Relaxed surfaces of Sc2SeS (R3m)

Miller indices refer to the conventional cell with roughly a = 3.7 Å, c = 19.5 Å. A slab's termination, or an adsorbate's site, needn't be the most stable one. Unless it was free, the lattice is the bulk crystal's, which may come from another functional.

A (01-12) slab (5 S, 10 Sc and 5 Se atoms), relaxed in r2SCAN with the first 6 atoms held:
20
Lattice="3.685 0 0 0 6.8072 0 0 0 28.6091" pbc="T T F"
Sc 0 1.42 12.065
Se 0 5.821 13.513
Sc 1.842 3.815 13.973
S 0 2.164 14.549
Sc 1.842 0.423 15.096
Se 1.842 4.824 16.544
Se 0 0.914 7.421
Sc 1.842 5.9 8.101
S 0 4.15 8.396
Sc 1.842 2.372 8.974
Se 1.842 6.804 10.547
Sc 0 4.785 10.942
S 1.842 3.14 11.502
Sc 0 2.837 17.005
S 1.842 1.174 17.539
Sc 0 6.232 18.169
Se 0 3.789 19.649
Sc 1.842 1.739 19.935
S 0 0.277 20.834
Sc 1.842 5.385 20.817

A (01-15) slab (6 S, 12 Sc and 6 Se atoms), relaxed in r2SCAN with the first 8 atoms held:
24
Lattice="3.685 0 0 1.8425 8.3727 0 0 0 27.7017" pbc="T T F"
Sc 1.842 7.095 12.379
S 1.842 0.543 12.5
Sc 3.685 2.291 12.56
Se 1.842 4.327 12.858
Sc 3.685 5.067 14.844
Sc 1.842 0.264 15.025
S 1.842 6.888 14.964
Se 3.685 2.3 15.322
S 1.842 4.526 7.35
Sc 3.685 2.798 7.646
Se 3.685 0.02 7.74
Sc 3.685 6.275 7.779
Sc 1.842 0.71 9.841
Sc 1.842 4.326 10.023
S 3.685 2.538 10.089
Se 3.685 6.35 10.395
Sc 1.842 3.011 17.359
S 3.685 4.852 17.409
Sc 1.842 6.607 17.555
Se 1.842 0.294 17.76
Sc 3.685 1.059 19.585
Sc 3.685 4.67 19.872
S 1.842 2.834 20.101
Se 1.842 6.64 20.293

A (02-21) slab (7 S, 14 Sc and 7 Se atoms), relaxed in r2SCAN with the first 10 atoms held:
28
Lattice="3.685 0 0 -1.8425 12.9761 0 0 0 26.3266" pbc="T T F"
Se 1.842 7.939 11.305
S 1.842 11.244 11.577
Sc 0 6.096 12.221
Sc 0 9.679 12.516
Se 1.842 1.32 12.895
S 1.842 4.625 13.167
Sc 1.842 12.453 13.811
Sc 0 3.06 14.106
Se 0 7.677 14.486
S 0 10.982 14.757
Sc 1.842 12.959 7.724
Se 0 8.088 8.05
S 0 11.437 8.322
Sc 1.842 6.497 9.148
Sc 1.842 9.883 9.268
Se 0 1.595 9.709
S 0 4.893 9.903
Sc 0 12.716 10.619
Sc 1.842 3.339 10.94
Sc 1.842 5.863 15.422
Sc 1.842 9.411 15.782
Se 0 0.991 16.2
S 0 4.454 16.434
Sc 1.842 2.841 16.867
Sc 0 12.05 16.962
Se 1.842 7.395 17.731
S 1.842 10.839 18.208
Sc 0 9.102 18.448

A (01-18) slab (7 S, 14 Sc and 7 Se atoms), relaxed in r2SCAN with the first 10 atoms held:
28
Lattice="3.685 0 0 0 10.688 0 0 0 28.2426" pbc="T T F"
S 1.842 9.525 11.849
Sc 0 0.524 12.311
Se 1.842 2.437 13.07
Sc 1.842 5.24 13.242
S 0 6.984 13.779
Sc 1.842 8.671 14.241
Se 0 10.584 15
Sc 0 2.699 15.173
S 1.842 4.443 15.71
Sc 0 6.13 16.172
Sc 0 2.18 7.654
S 1.842 3.943 7.85
Sc 0 5.557 8.621
Se 1.842 7.564 9.065
Sc 1.842 10.335 9.39
S 0 1.308 9.939
Sc 1.842 3.038 10.367
Se 0 4.955 11.157
Sc 0 7.773 11.249
Se 1.842 8.086 16.859
Sc 1.842 0.132 17.111
S 0 1.978 17.646
Sc 1.842 3.737 18.347
Sc 0 8.373 18.8
Se 0 5.64 18.872
S 1.842 9.898 19.735
Sc 0 1.079 19.948
Se 1.842 2.725 20.804
